Relaxed crystal structures

YC (C2/m), relaxed in optB86b-vdW:
{"group": "C2/m", "cell": {"a": 12.125, "b": 3.517, "c": 8.823, "beta": 130.87}, "sites": [["Y", "4i", 0.0612, 0, 0.3666], ["Y", "4i", 0.299, 0, 0.886], ["C", "4i", 0.3792, 0, 0.2046], ["C", "4i", 0.4235, 0, 0.4012]]}

Y3C2 (C2/m), relaxed in optB86b-vdW:
{"group": "C2/m", "cell": {"a": 6.269, "b": 10.828, "c": 6.276, "beta": 109.71}, "sites": [["Y", "4i", 0.2721, 0, 0.2623], ["Y", "8j", 0.2483, 0.342, 0.2735], ["C", "2b", 0, 0.5, 0], ["C", "2c", 0, 0, 0.5], ["C", "4h", 0, 0.666, 0.5]]}

Tb3ThC2 (R-3m), relaxed in optB86b-vdW:
{"group": "R-3m", "cell": {"a": 7.178, "c": 18.506}, "sites": [["Tb", "18h", 0.1653, 0.8347, 0.0747], ["Th", "6c", 0, 0, 0.258], ["C", "3a", 0, 0, 0], ["C", "9e", 0.5, 0, 0]]}

Tb3ThC2 (R-3m), relaxed in r2SCAN+rVV10:
{"group": "R-3m", "cell": {"a": 7.247, "c": 18.619}, "sites": [["Tb", "18h", 0.1653, 0.8347, 0.0733], ["Th", "6c", 0, 0, 0.2583], ["C", "3a", 0, 0, 0], ["C", "9e", 0.5, 0, 0]]}

TbThC (R3m), relaxed in optB86b-vdW:
{"group": "R3m", "cell": {"a": 3.598, "c": 18.749}, "sites": [["Tb", "3a", 0, 0, 0], ["Th", "3a", 0, 0, 0.4833], ["C", "3a", 0, 0, 0.7387]]}

Nd2BC (C2/m), relaxed in optB86b-vdW:
{"group": "C2/m", "cell": {"a": 13.022, "b": 3.638, "c": 9.468, "beta": 130.83}, "sites": [["Nd", "4i", 0.0619, 0, 0.3595], ["Nd", "4i", 0.2952, 0, 0.8815], ["B", "4i", 0.4237, 0, 0.3922], ["C", "4i", 0.3736, 0, 0.1976]]}
